Relaxed structures from a DFT study of Zn(C2H5)2F adsorbed on Ru(0001)

They can include metastable forms and reference structures, such as a clean host or a free molecule. Learned potentials proposed many of the starting structures, and made any amorphous part.

A slab (C4FH10Ru64Zn), relaxed in rev-vdW-DF2 with the first 32 atoms held:
80
Lattice="10.8425 0 0 -5.4212 9.3898 0 0 0 22.5" pbc="T T F"
Ru 0 1.565 6
Ru 2.711 1.565 6
Ru 5.421 1.565 6
Ru 8.132 1.565 6
Ru -1.355 3.912 6
Ru 1.355 3.912 6
Ru 4.066 3.912 6
Ru 6.777 3.912 6
Ru -2.711 6.26 6
Ru 0 6.26 6
Ru 2.711 6.26 6
Ru 5.421 6.26 6
Ru -4.066 8.607 6
Ru -1.355 8.607 6
Ru 1.355 8.607 6
Ru 4.066 8.607 6
Ru 1.355 0.783 8.138
Ru 4.066 0.783 8.138
Ru 6.777 0.783 8.138
Ru 9.487 0.783 8.138
Ru 0 3.13 8.138
Ru 2.711 3.13 8.138
Ru 5.421 3.13 8.138
Ru 8.132 3.13 8.138
Ru -1.355 5.477 8.138
Ru 1.355 5.477 8.138
Ru 4.066 5.477 8.138
Ru 6.777 5.477 8.138
Ru -2.711 7.825 8.138
Ru 0 7.825 8.138
Ru 2.711 7.825 8.138
Ru 5.421 7.825 8.138
Ru 4.074 3.909 10.242
Ru 0.004 1.557 10.273
Ru 2.721 1.569 10.268
Ru 5.426 1.563 10.277
Ru 8.137 1.564 10.256
Ru -1.354 3.908 10.275
Ru 1.373 3.902 10.263
Ru 6.788 3.905 10.269
Ru -2.701 6.258 10.277
Ru 0.003 6.259 10.28
Ru 2.72 6.256 10.271
Ru 5.422 6.256 10.268
Ru -4.061 8.598 10.268
Ru -1.347 8.602 10.272
Ru 1.358 8.603 10.256
Ru 4.07 8.604 10.273
Ru 1.337 0.741 12.305
Ru 6.813 0.757 12.332
Ru 9.464 0.762 12.327
Ru 8.117 3.13 12.337
Ru 5.417 3.172 12.328
Ru -1.375 5.487 12.327
Ru 1.361 5.51 12.344
Ru 4.088 5.469 12.322
Ru 6.769 5.466 12.332
Ru -2.714 7.793 12.325
Ru 0.006 7.823 12.327
Ru 2.708 7.849 12.328
Ru 5.416 7.815 12.331
Ru 4.043 0.768 12.375
Ru 0.023 3.131 12.359
Ru 2.652 3.145 12.378
C 1.51 3.218 14.224
H 0.375 2.962 14.257
F 3.816 0.693 14.483
H 1.331 5.439 14.463
Zn 5.615 1.635 14.568
H 1.923 2.352 14.772
C 1.681 4.516 15.009
H 8.07 3.401 15.09
H 2.734 4.692 15.271
H 8.616 1.785 15.584
C 8.008 2.647 15.901
H 1.072 4.524 15.932
C 6.57 2.25 16.194
H 5.978 3.098 16.574
H 8.501 3.097 16.782
H 6.504 1.429 16.924

A slab (C4FH10Ru64Zn), relaxed in rev-vdW-DF2 with the first 32 atoms held:
80
Lattice="10.8425 0 0 -5.4212 9.3898 0 0 0 22.5" pbc="T T F"
Ru 0 1.565 6
Ru 2.711 1.565 6
Ru 5.421 1.565 6
Ru 8.132 1.565 6
Ru -1.355 3.912 6
Ru 1.355 3.912 6
Ru 4.066 3.912 6
Ru 6.777 3.912 6
Ru -2.711 6.26 6
Ru 0 6.26 6
Ru 2.711 6.26 6
Ru 5.421 6.26 6
Ru -4.066 8.607 6
Ru -1.355 8.607 6
Ru 1.355 8.607 6
Ru 4.066 8.607 6
Ru 1.355 0.783 8.138
Ru 4.066 0.783 8.138
Ru 6.777 0.783 8.138
Ru 9.487 0.783 8.138
Ru 0 3.13 8.138
Ru 2.711 3.13 8.138
Ru 5.421 3.13 8.138
Ru 8.132 3.13 8.138
Ru -1.355 5.477 8.138
Ru 1.355 5.477 8.138
Ru 4.066 5.477 8.138
Ru 6.777 5.477 8.138
Ru -2.711 7.825 8.138
Ru 0 7.825 8.138
Ru 2.711 7.825 8.138
Ru 5.421 7.825 8.138
Ru 0.012 1.561 10.28
Ru 2.716 1.563 10.261
Ru 5.426 1.567 10.277
Ru 8.137 1.561 10.268
Ru -1.354 3.911 10.263
Ru 1.364 3.906 10.264
Ru 4.07 3.907 10.261
Ru 6.787 3.908 10.273
Ru -2.703 6.257 10.307
Ru -0.001 6.263 10.263
Ru 2.72 6.251 10.278
Ru 5.428 6.257 10.268
Ru -4.057 8.6 10.264
Ru -1.346 8.6 10.259
Ru 1.362 8.604 10.264
Ru 4.074 8.602 10.271
Ru 1.332 0.788 12.318
Ru 4.084 0.797 12.332
Ru 6.79 0.783 12.325
Ru 9.488 0.769 12.321
Ru 0.008 3.113 12.331
Ru 2.717 3.136 12.328
Ru 5.42 3.117 12.322
Ru 8.118 3.088 12.317
Ru 1.384 5.493 12.318
Ru 4.056 5.473 12.326
Ru 0.043 7.838 12.313
Ru 2.708 7.823 12.328
Ru 5.387 7.837 12.318
Ru -1.265 5.431 12.401
Ru 6.707 5.428 12.363
Ru -2.716 7.925 12.398
Zn -2.56 6.35 14.334
H 3.973 0.778 14.506
H -0.148 3.13 14.523
H -3.754 9.114 14.532
F 6.644 5.333 14.58
H 0.291 5.611 14.587
C -0.745 5.239 14.705
C -2.856 8.479 14.679
H -1.788 3.362 15.182
C -0.774 3.791 15.176
C -1.673 9.299 15.178
H -0.741 8.718 15.253
H -3.236 7.861 15.54
H -1.054 5.873 15.588
H 3.545 0.377 16.159
H -0.336 3.674 16.185

A slab (C4FH10Ru64Zn), relaxed in rev-vdW-DF2 with the first 32 atoms held:
80
Lattice="10.8425 0 0 -5.4212 9.3898 0 0 0 22.5" pbc="T T F"
Ru 0 1.565 6
Ru 2.711 1.565 6
Ru 5.421 1.565 6
Ru 8.132 1.565 6
Ru -1.355 3.912 6
Ru 1.355 3.912 6
Ru 4.066 3.912 6
Ru 6.777 3.912 6
Ru -2.711 6.26 6
Ru 0 6.26 6
Ru 2.711 6.26 6
Ru 5.421 6.26 6
Ru -4.066 8.607 6
Ru -1.355 8.607 6
Ru 1.355 8.607 6
Ru 4.066 8.607 6
Ru 1.355 0.783 8.138
Ru 4.066 0.783 8.138
Ru 6.777 0.783 8.138
Ru 9.487 0.783 8.138
Ru 0 3.13 8.138
Ru 2.711 3.13 8.138
Ru 5.421 3.13 8.138
Ru 8.132 3.13 8.138
Ru -1.355 5.477 8.138
Ru 1.355 5.477 8.138
Ru 4.066 5.477 8.138
Ru 6.777 5.477 8.138
Ru -2.711 7.825 8.138
Ru 0 7.825 8.138
Ru 2.711 7.825 8.138
Ru 5.421 7.825 8.138
Ru 0.003 1.556 10.259
Ru 2.714 1.56 10.28
Ru 5.433 1.56 10.279
Ru 8.144 1.559 10.268
Ru -1.347 3.909 10.267
Ru 1.359 3.917 10.262
Ru 4.072 3.908 10.256
Ru 6.782 3.915 10.264
Ru -2.706 6.248 10.266
Ru 0.012 6.253 10.268
Ru 2.725 6.253 10.286
Ru 5.424 6.26 10.283
Ru -4.059 8.606 10.255
Ru -1.344 8.601 10.28
Ru 1.353 8.606 10.262
Ru 4.073 8.598 10.283
Ru 1.371 0.803 12.315
Ru 4.078 0.782 12.324
Ru 6.779 0.792 12.324
Ru 9.482 0.816 12.32
Ru -0.009 3.123 12.322
Ru 2.698 3.111 12.331
Ru 5.439 3.103 12.316
Ru 8.135 3.133 12.329
Ru -1.346 5.464 12.328
Ru 1.323 5.468 12.322
Ru 6.813 5.452 12.319
Ru -2.689 7.818 12.33
Ru -0.006 7.821 12.32
Ru 4.076 5.382 12.408
Ru 2.647 7.855 12.354
Ru 5.501 7.871 12.399
Zn 4.213 6.96 14.353
H 2.644 3.266 14.527
H -2.783 7.922 14.516
H -4.856 9.373 14.532
H 5.001 4.147 14.609
F 2.515 7.883 14.569
C 4.155 4.849 14.728
C 5.892 8.28 14.692
C 2.885 4.143 15.18
H 2.001 4.8 15.169
C -3.644 7.672 15.188
H -3.673 6.574 15.258
H 4.535 5.433 15.619
H 5.171 8.303 15.556
H 2.987 3.712 16.194
H -3.344 8.078 16.172

A slab (C4FH10Ru64Zn), relaxed in rev-vdW-DF2 with the first 32 atoms held:
80
Lattice="10.8425 0 0 -5.4212 9.3898 0 0 0 22.5" pbc="T T F"
Ru 0 1.565 6
Ru 2.711 1.565 6
Ru 5.421 1.565 6
Ru 8.132 1.565 6
Ru -1.355 3.912 6
Ru 1.355 3.912 6
Ru 4.066 3.912 6
Ru 6.777 3.912 6
Ru -2.711 6.26 6
Ru 0 6.26 6
Ru 2.711 6.26 6
Ru 5.421 6.26 6
Ru -4.066 8.607 6
Ru -1.355 8.607 6
Ru 1.355 8.607 6
Ru 4.066 8.607 6
Ru 1.355 0.783 8.138
Ru 4.066 0.783 8.138
Ru 6.777 0.783 8.138
Ru 9.487 0.783 8.138
Ru 0 3.13 8.138
Ru 2.711 3.13 8.138
Ru 5.421 3.13 8.138
Ru 8.132 3.13 8.138
Ru -1.355 5.477 8.138
Ru 1.355 5.477 8.138
Ru 4.066 5.477 8.138
Ru 6.777 5.477 8.138
Ru -2.711 7.825 8.138
Ru 0 7.825 8.138
Ru 2.711 7.825 8.138
Ru 5.421 7.825 8.138
Ru 0.007 1.564 10.257
Ru 2.72 1.562 10.261
Ru 5.428 1.562 10.272
Ru 8.135 1.562 10.261
Ru -1.351 3.911 10.268
Ru 1.363 3.904 10.276
Ru 4.074 3.908 10.273
Ru 6.786 3.911 10.317
Ru -2.704 6.254 10.268
Ru 0.003 6.253 10.274
Ru 2.715 6.257 10.276
Ru 5.428 6.254 10.26
Ru -4.056 8.602 10.257
Ru -1.354 8.607 10.275
Ru 1.362 8.601 10.275
Ru 4.074 8.605 10.271
Ru 6.778 0.738 12.329
Ru 1.355 0.781 12.325
Ru 4.055 0.756 12.323
Ru 9.51 0.753 12.309
Ru 0.028 3.138 12.32
Ru 2.688 3.125 12.322
Ru -1.326 5.492 12.329
Ru 1.342 5.472 12.329
Ru 4.037 5.497 12.33
Ru -2.687 7.841 12.322
Ru -0.006 7.812 12.33
Ru 2.718 7.827 12.322
Ru 5.413 7.858 12.308
Ru 5.372 3.094 12.356
Ru 8.182 3.082 12.382
Ru 6.763 5.54 12.384
H 9.251 2.22 14.335
H 6.531 6.9 14.346
F 5.258 3.022 14.447
Zn 7.053 4.066 14.451
H 4.178 5.572 14.538
H 7.002 0.819 14.615
C 8.345 2.548 14.892
C 6.34 5.939 14.871
C 7.56 1.351 15.42
C 4.896 5.844 15.353
H 8.802 3.143 15.709
H 7.053 6.017 15.718
H 4.534 6.804 15.758
H 8.226 0.598 15.875
H 4.756 5.057 16.107
H 6.793 1.64 16.153

A slab (C4FH10Ru64Zn), relaxed in rev-vdW-DF2 with the first 32 atoms held:
80
Lattice="10.8425 0 0 -5.4212 9.3898 0 0 0 22.5" pbc="T T F"
Ru 0 1.565 6
Ru 2.711 1.565 6
Ru 5.421 1.565 6
Ru 8.132 1.565 6
Ru -1.355 3.912 6
Ru 1.355 3.912 6
Ru 4.066 3.912 6
Ru 6.777 3.912 6
Ru -2.711 6.26 6
Ru 0 6.26 6
Ru 2.711 6.26 6
Ru 5.421 6.26 6
Ru -4.066 8.607 6
Ru -1.355 8.607 6
Ru 1.355 8.607 6
Ru 4.066 8.607 6
Ru 1.355 0.783 8.138
Ru 4.066 0.783 8.138
Ru 6.777 0.783 8.138
Ru 9.487 0.783 8.138
Ru 0 3.13 8.138
Ru 2.711 3.13 8.138
Ru 5.421 3.13 8.138
Ru 8.132 3.13 8.138
Ru -1.355 5.477 8.138
Ru 1.355 5.477 8.138
Ru 4.066 5.477 8.138
Ru 6.777 5.477 8.138
Ru -2.711 7.825 8.138
Ru 0 7.825 8.138
Ru 2.711 7.825 8.138
Ru 5.421 7.825 8.138
Ru 0.008 1.557 10.265
Ru 2.722 1.563 10.284
Ru 5.422 1.564 10.284
Ru 8.137 1.557 10.263
Ru -1.349 3.907 10.271
Ru 1.36 3.913 10.258
Ru 4.073 3.905 10.295
Ru 6.782 3.912 10.258
Ru -2.707 6.261 10.274
Ru 0.011 6.262 10.275
Ru 2.724 6.253 10.269
Ru 5.423 6.251 10.268
Ru -4.06 8.607 10.271
Ru -1.349 8.602 10.264
Ru 1.364 8.608 10.273
Ru 4.072 8.603 10.263
Ru 1.328 0.763 12.33
Ru 6.809 0.766 12.332
Ru 9.492 0.78 12.322
Ru -0.026 3.137 12.307
Ru 8.168 3.143 12.306
Ru -1.351 5.474 12.322
Ru 1.354 5.5 12.32
Ru 4.071 5.511 12.336
Ru 6.787 5.5 12.322
Ru -2.716 7.797 12.322
Ru 0.009 7.798 12.322
Ru 2.724 7.811 12.332
Ru 5.414 7.814 12.333
Ru 4.067 0.723 12.353
Ru 5.491 3.148 12.389
Ru 2.649 3.151 12.383
F 4.066 0.589 14.437
H 1.383 3.639 14.397
H 6.801 3.624 14.383
H 6.854 0.93 14.523
Zn 4.064 2.675 14.462
H 1.252 1.011 14.626
C 2.116 3.014 14.946
C 6.053 2.968 14.874
C 6.68 1.663 15.352
C 1.475 1.726 15.453
H 5.743 3.608 15.728
H 7.672 1.828 15.806
H 2.41 3.691 15.774
H 0.508 1.923 15.947
H 6.04 1.121 16.061
H 2.125 1.172 16.144
